Relaxed structures from a DFT study of Ti at the Σ19 (331)[1-10] symmetric tilt grain boundary in fcc Cu

They can include metastable forms and reference structures, such as a clean host or a free molecule. Learned potentials proposed many of the starting structures, and made any amorphous part.

A slab (Cu223Ti), relaxed in r2SCAN with the first 40 atoms held:
224
Lattice="10.1135 0 0 5.0567 11.0209 0 0 0 35.09" pbc="T T F"
Cu 2.552 3.727 16.193
Cu 5.08 3.727 16.193
Cu 7.609 3.727 16.193
Cu 10.136 3.727 16.193
Cu 6.344 9.017 16.222
Cu 8.873 9.017 16.222
Cu 11.401 9.017 16.222
Cu 13.929 9.017 16.222
Cu 5.08 7.002 16.866
Cu 7.609 7.002 16.866
Cu 10.136 7.002 16.866
Cu 12.665 7.002 16.866
Cu 1.288 1.802 16.977
Cu 3.816 1.802 16.977
Cu 6.344 1.802 16.977
Cu 8.873 1.802 16.977
Cu 3.816 5.092 17.889
Cu 6.344 5.092 17.889
Cu 8.873 5.092 17.889
Cu 11.401 5.092 17.889
Cu 6.344 10.6 18.014
Cu 8.873 10.6 18.014
Cu 11.401 10.6 18.014
Cu 13.929 10.6 18.014
Cu 3.816 7.354 18.901
Cu 6.344 7.354 18.901
Cu 8.873 7.354 18.901
Cu 11.401 7.354 18.901
Cu 2.552 1.525 19.023
Cu 5.08 1.525 19.023
Cu 7.609 1.525 19.023
Cu 10.136 1.525 19.023
Cu 3.816 3.534 19.698
Cu 6.344 3.534 19.698
Cu 8.873 3.534 19.698
Cu 11.401 3.534 19.698
Cu 5.08 9.261 19.727
Cu 7.609 9.261 19.727
Cu 10.136 9.261 19.727
Cu 12.665 9.261 19.727
Cu 1.291 0.406 6.471
Cu 3.82 0.406 6.471
Cu 6.348 0.406 6.471
Cu 8.877 0.406 6.47
Cu 5.085 5.935 6.474
Cu 7.613 5.934 6.474
Cu 10.141 5.934 6.474
Cu 12.67 5.934 6.474
Cu 3.821 3.914 7.165
Cu 6.349 3.914 7.165
Cu 8.877 3.914 7.165
Cu 11.406 3.914 7.165
Cu 5.084 9.421 7.18
Cu 7.612 9.421 7.181
Cu 10.141 9.421 7.181
Cu 12.669 9.422 7.181
Cu 2.555 1.915 7.946
Cu 5.083 1.915 7.946
Cu 7.612 1.915 7.946
Cu 10.14 1.915 7.945
Cu 3.819 7.436 7.968
Cu 6.347 7.436 7.967
Cu 8.876 7.436 7.968
Cu 11.404 7.436 7.968
Cu 2.554 5.366 8.825
Cu 5.082 5.366 8.825
Cu 7.611 5.366 8.825
Cu 10.139 5.366 8.825
Cu 6.346 10.882 8.837
Cu 8.875 10.882 8.838
Cu 11.403 10.882 8.838
Cu 13.931 10.882 8.837
Cu 3.818 3.309 9.616
Cu 6.346 3.309 9.616
Cu 8.874 3.309 9.616
Cu 11.403 3.309 9.616
Cu 5.082 8.853 9.645
Cu 7.61 8.852 9.645
Cu 10.138 8.852 9.645
Cu 12.667 8.852 9.646
Cu 3.818 6.822 10.445
Cu 6.346 6.822 10.445
Cu 8.874 6.822 10.444
Cu 11.403 6.822 10.444
Cu 2.554 1.295 10.457
Cu 5.082 1.295 10.457
Cu 7.61 1.295 10.457
Cu 10.139 1.295 10.456
Cu 2.553 4.756 11.241
Cu 5.082 4.757 11.241
Cu 7.61 4.756 11.241
Cu 10.138 4.757 11.24
Cu 6.347 10.309 11.304
Cu 8.875 10.309 11.305
Cu 11.403 10.309 11.305
Cu 13.931 10.309 11.304
Cu 1.289 2.72 12.087
Cu 3.817 2.721 12.088
Cu 6.346 2.721 12.087
Cu 8.874 2.72 12.087
Cu 5.082 8.292 12.099
Cu 7.61 8.291 12.099
Cu 10.138 8.291 12.099
Cu 12.667 8.291 12.099
Cu 3.817 6.218 12.858
Cu 6.346 6.218 12.858
Cu 8.874 6.218 12.858
Cu 11.402 6.218 12.858
Cu 2.553 0.716 12.972
Cu 5.081 0.716 12.973
Cu 7.61 0.717 12.972
Cu 10.138 0.716 12.971
Cu 2.553 4.17 13.688
Cu 5.082 4.171 13.688
Cu 7.611 4.171 13.688
Cu 10.138 4.171 13.687
Cu 6.346 9.752 13.807
Cu 8.874 9.751 13.807
Cu 11.402 9.751 13.807
Cu 13.93 9.751 13.808
Cu 5.083 7.679 14.487
Cu 7.612 7.679 14.487
Cu 10.14 7.679 14.486
Cu 12.668 7.679 14.486
Cu 1.29 2.16 14.575
Cu 3.819 2.16 14.575
Cu 6.348 2.159 14.575
Cu 8.876 2.159 14.575
Cu 3.818 5.635 15.271
Cu 6.347 5.635 15.272
Cu 8.875 5.635 15.271
Cu 11.403 5.635 15.271
Cu 2.553 0.103 15.591
Cu 5.081 0.102 15.592
Cu 7.61 0.103 15.59
Cu 10.138 0.103 15.591
Cu 5.081 5.647 20.293
Cu 7.608 5.65 20.302
Cu 10.137 5.652 20.291
Cu 12.666 5.651 20.301
Cu 1.288 0.155 20.628
Cu 3.816 0.156 20.627
Cu 6.346 0.157 20.626
Cu 8.874 0.155 20.628
Cu 3.818 7.7 21.32
Cu 6.341 7.699 21.319
Cu 8.871 7.697 21.316
Cu 11.402 7.697 21.317
Cu 2.551 2.187 21.416
Cu 5.08 2.19 21.415
Cu 7.609 2.188 21.416
Cu 10.137 2.189 21.418
Cu 3.813 4.268 22.092
Cu 6.344 4.268 22.092
Cu 8.876 4.272 22.087
Cu 11.396 4.272 22.087
Cu 5.079 9.715 22.222
Cu 7.607 9.711 22.225
Cu 10.136 9.707 22.205
Cu 12.665 9.711 22.225
Cu 5.079 6.256 22.913
Cu 7.605 6.259 22.916
Cu 10.136 6.259 22.916
Cu 12.667 6.259 22.916
Cu 3.813 0.729 23.043
Cu 6.346 0.729 23.044
Cu 1.289 0.73 23.053
Cu 8.871 0.731 23.053
Cu 2.542 2.811 23.793
Cu 5.082 2.796 23.796
Cu 7.619 2.811 23.793
Cu 10.138 2.801 23.805
Cu 3.818 8.263 23.816
Cu 6.343 8.263 23.817
Cu 8.872 8.257 23.809
Cu 11.401 8.256 23.808
Cu 3.82 4.819 24.578
Cu 6.34 4.819 24.579
Cu 8.874 4.832 24.578
Cu 11.398 4.833 24.578
Cu 5.08 10.3 24.678
Cu 7.612 10.3 24.695
Cu 10.137 10.29 24.662
Cu 12.662 10.301 24.696
Cu 5.081 6.817 25.427
Cu 7.598 6.809 25.419
Cu 10.136 6.822 25.432
Cu 12.677 6.809 25.418
Cu 1.284 1.33 25.471
Cu 3.8 1.337 25.451
Cu 6.361 1.338 25.451
Cu 8.878 1.331 25.471
Cu 2.542 3.395 26.226
Cu 5.08 3.373 26.229
Cu 7.618 3.394 26.226
Cu 10.137 3.386 26.228
Cu 6.335 8.844 26.272
Cu 8.852 8.822 26.274
Cu 11.423 8.821 26.273
Cu 13.937 8.844 26.272
Cu 3.82 5.416 27.089
Cu 6.342 5.416 27.089
Cu 8.874 5.43 27.089
Cu 11.4 5.43 27.089
Cu 5.081 10.94 27.157
Cu 7.584 10.938 27.2
Ti 10.139 10.909 27.198
Cu 12.692 10.94 27.202
Cu 1.283 1.945 27.913
Cu 8.878 1.945 27.913
Cu 3.785 1.976 27.912
Cu 6.376 1.977 27.913
Cu 5.081 7.375 27.929
Cu 7.589 7.372 27.904
Cu 10.138 7.391 27.922
Cu 12.686 7.372 27.904
Cu 2.538 3.988 28.615
Cu 5.081 3.954 28.603
Cu 7.623 3.988 28.615
Cu 10.138 3.961 28.593
Cu 6.334 9.391 28.628
Cu 13.944 9.39 28.627
Cu 8.852 9.348 28.712
Cu 11.426 9.347 28.711

A slab (Cu223Ti), relaxed in r2SCAN with the first 40 atoms held:
224
Lattice="10.1135 0 0 5.0567 11.0209 0 0 0 35.09" pbc="T T F"
Cu 2.552 3.727 16.193
Cu 5.08 3.727 16.193
Cu 7.609 3.727 16.193
Cu 10.136 3.727 16.193
Cu 6.344 9.017 16.222
Cu 8.873 9.017 16.222
Cu 11.401 9.017 16.222
Cu 13.929 9.017 16.222
Cu 5.08 7.002 16.866
Cu 7.609 7.002 16.866
Cu 10.136 7.002 16.866
Cu 12.665 7.002 16.866
Cu 1.288 1.802 16.977
Cu 3.816 1.802 16.977
Cu 6.344 1.802 16.977
Cu 8.873 1.802 16.977
Cu 3.816 5.092 17.889
Cu 6.344 5.092 17.889
Cu 8.873 5.092 17.889
Cu 11.401 5.092 17.889
Cu 6.344 10.6 18.014
Cu 8.873 10.6 18.014
Cu 11.401 10.6 18.014
Cu 13.929 10.6 18.014
Cu 3.816 7.354 18.901
Cu 6.344 7.354 18.901
Cu 8.873 7.354 18.901
Cu 11.401 7.354 18.901
Cu 2.552 1.525 19.023
Cu 5.08 1.525 19.023
Cu 7.609 1.525 19.023
Cu 10.136 1.525 19.023
Cu 3.816 3.534 19.698
Cu 6.344 3.534 19.698
Cu 8.873 3.534 19.698
Cu 11.401 3.534 19.698
Cu 5.08 9.261 19.727
Cu 7.609 9.261 19.727
Cu 10.136 9.261 19.727
Cu 12.665 9.261 19.727
Cu 1.292 0.405 6.471
Cu 3.82 0.406 6.471
Cu 6.348 0.406 6.47
Cu 8.877 0.406 6.471
Cu 5.085 5.935 6.474
Cu 7.613 5.935 6.474
Cu 10.142 5.935 6.475
Cu 12.669 5.935 6.474
Cu 3.821 3.914 7.165
Cu 6.349 3.914 7.165
Cu 8.877 3.914 7.165
Cu 11.405 3.914 7.165
Cu 5.084 9.421 7.18
Cu 7.612 9.421 7.181
Cu 10.141 9.421 7.18
Cu 12.669 9.421 7.18
Cu 2.555 1.915 7.946
Cu 5.083 1.915 7.945
Cu 7.611 1.915 7.945
Cu 10.14 1.915 7.945
Cu 3.819 7.436 7.968
Cu 6.347 7.436 7.967
Cu 8.875 7.436 7.968
Cu 11.404 7.436 7.968
Cu 2.554 5.366 8.826
Cu 5.082 5.366 8.825
Cu 7.611 5.366 8.825
Cu 10.139 5.366 8.826
Cu 6.346 10.882 8.837
Cu 8.875 10.882 8.837
Cu 11.403 10.882 8.837
Cu 13.931 10.882 8.837
Cu 3.817 3.309 9.616
Cu 6.346 3.309 9.616
Cu 8.874 3.309 9.616
Cu 11.403 3.309 9.616
Cu 5.082 8.852 9.645
Cu 7.61 8.852 9.645
Cu 10.138 8.852 9.645
Cu 12.667 8.852 9.645
Cu 3.818 6.822 10.444
Cu 6.346 6.822 10.444
Cu 8.874 6.822 10.445
Cu 11.403 6.822 10.445
Cu 2.553 1.295 10.456
Cu 5.082 1.295 10.456
Cu 7.61 1.295 10.456
Cu 10.138 1.295 10.456
Cu 2.553 4.756 11.242
Cu 5.081 4.756 11.241
Cu 7.61 4.757 11.241
Cu 10.138 4.757 11.242
Cu 6.346 10.309 11.304
Cu 8.874 10.309 11.305
Cu 11.403 10.309 11.304
Cu 13.931 10.309 11.304
Cu 1.289 2.72 12.087
Cu 3.817 2.721 12.087
Cu 6.346 2.721 12.087
Cu 8.874 2.72 12.087
Cu 5.082 8.291 12.099
Cu 7.609 8.291 12.099
Cu 10.138 8.292 12.099
Cu 12.666 8.292 12.099
Cu 3.817 6.218 12.858
Cu 6.345 6.218 12.858
Cu 8.873 6.218 12.858
Cu 11.402 6.218 12.859
Cu 2.553 0.716 12.971
Cu 5.082 0.716 12.971
Cu 7.609 0.716 12.971
Cu 10.138 0.716 12.971
Cu 2.553 4.17 13.688
Cu 5.081 4.171 13.688
Cu 7.611 4.171 13.688
Cu 10.139 4.17 13.688
Cu 6.345 9.752 13.806
Cu 8.874 9.751 13.807
Cu 11.403 9.752 13.807
Cu 13.931 9.751 13.807
Cu 5.084 7.679 14.486
Cu 7.612 7.679 14.487
Cu 10.14 7.679 14.486
Cu 12.669 7.679 14.486
Cu 1.29 2.159 14.575
Cu 3.818 2.159 14.575
Cu 6.347 2.16 14.575
Cu 8.876 2.159 14.575
Cu 3.818 5.635 15.271
Cu 6.347 5.636 15.271
Cu 8.875 5.635 15.271
Cu 11.403 5.635 15.272
Cu 2.553 0.102 15.591
Cu 5.081 0.103 15.59
Cu 7.61 0.103 15.591
Cu 10.138 0.102 15.591
Cu 5.081 5.647 20.301
Cu 7.608 5.647 20.301
Cu 10.137 5.648 20.302
Cu 12.666 5.649 20.301
Cu 1.289 0.161 20.619
Cu 3.817 0.159 20.626
Cu 6.346 0.155 20.62
Cu 8.873 0.159 20.626
Cu 3.817 7.689 21.32
Cu 6.344 7.69 21.322
Cu 8.871 7.69 21.321
Cu 11.401 7.693 21.32
Cu 2.552 2.195 21.414
Cu 5.084 2.194 21.416
Cu 7.605 2.194 21.416
Cu 10.137 2.194 21.413
Cu 3.816 4.268 22.104
Cu 6.343 4.273 22.101
Cu 8.871 4.269 22.104
Cu 11.4 4.271 22.087
Cu 5.085 9.713 22.208
Cu 7.602 9.713 22.207
Cu 10.134 9.708 22.213
Cu 12.666 9.708 22.213
Cu 5.078 6.255 22.934
Cu 7.609 6.254 22.934
Cu 10.133 6.254 22.923
Cu 12.667 6.254 22.924
Cu 1.287 0.735 23.037
Cu 3.817 0.736 23.038
Cu 6.344 0.731 23.036
Cu 8.87 0.736 23.038
Cu 2.552 2.802 23.799
Cu 5.083 2.807 23.806
Cu 7.607 2.807 23.806
Cu 10.137 2.803 23.799
Cu 3.828 8.268 23.805
Cu 6.345 8.258 23.817
Cu 8.862 8.268 23.805
Cu 11.402 8.252 23.807
Cu 3.813 4.829 24.617
Cu 6.344 4.83 24.601
Cu 8.875 4.828 24.616
Cu 11.401 4.822 24.59
Cu 5.081 10.302 24.657
Cu 7.606 10.303 24.657
Cu 10.141 10.289 24.658
Cu 12.66 10.289 24.659
Cu 3.829 1.312 25.443
Cu 8.861 1.312 25.444
Cu 5.084 6.828 25.45
Cu 10.121 6.835 25.429
Cu 12.682 6.836 25.43
Cu 1.287 1.325 25.455
Cu 6.345 1.321 25.452
Cu 7.605 6.828 25.45
Cu 2.576 3.348 26.237
Cu 10.112 3.349 26.238
Cu 5.088 3.374 26.239
Cu 7.599 3.374 26.239
Cu 11.401 8.844 26.268
Cu 6.345 8.86 26.264
Cu 8.864 8.869 26.265
Cu 13.938 8.868 26.265
Cu 6.344 5.432 27.122
Cu 5.083 10.941 27.128
Cu 7.607 10.941 27.128
Cu 10.141 10.926 27.129
Cu 12.663 10.926 27.13
Cu 3.84 5.431 27.165
Cu 8.849 5.428 27.163
Ti 11.402 5.401 27.166
Cu 1.288 1.916 27.902
Cu 3.837 1.894 27.888
Cu 6.345 1.897 27.912
Cu 8.853 1.894 27.887
Cu 5.086 7.425 27.932
Cu 7.604 7.425 27.932
Cu 10.106 7.457 27.938
Cu 12.697 7.458 27.938
Cu 5.094 3.906 28.61
Cu 7.596 3.907 28.61
Cu 6.346 9.445 28.614
Cu 11.403 9.441 28.626
Cu 8.86 9.474 28.638
Cu 13.946 9.474 28.639
Cu 2.576 3.864 28.695
Cu 10.114 3.864 28.695
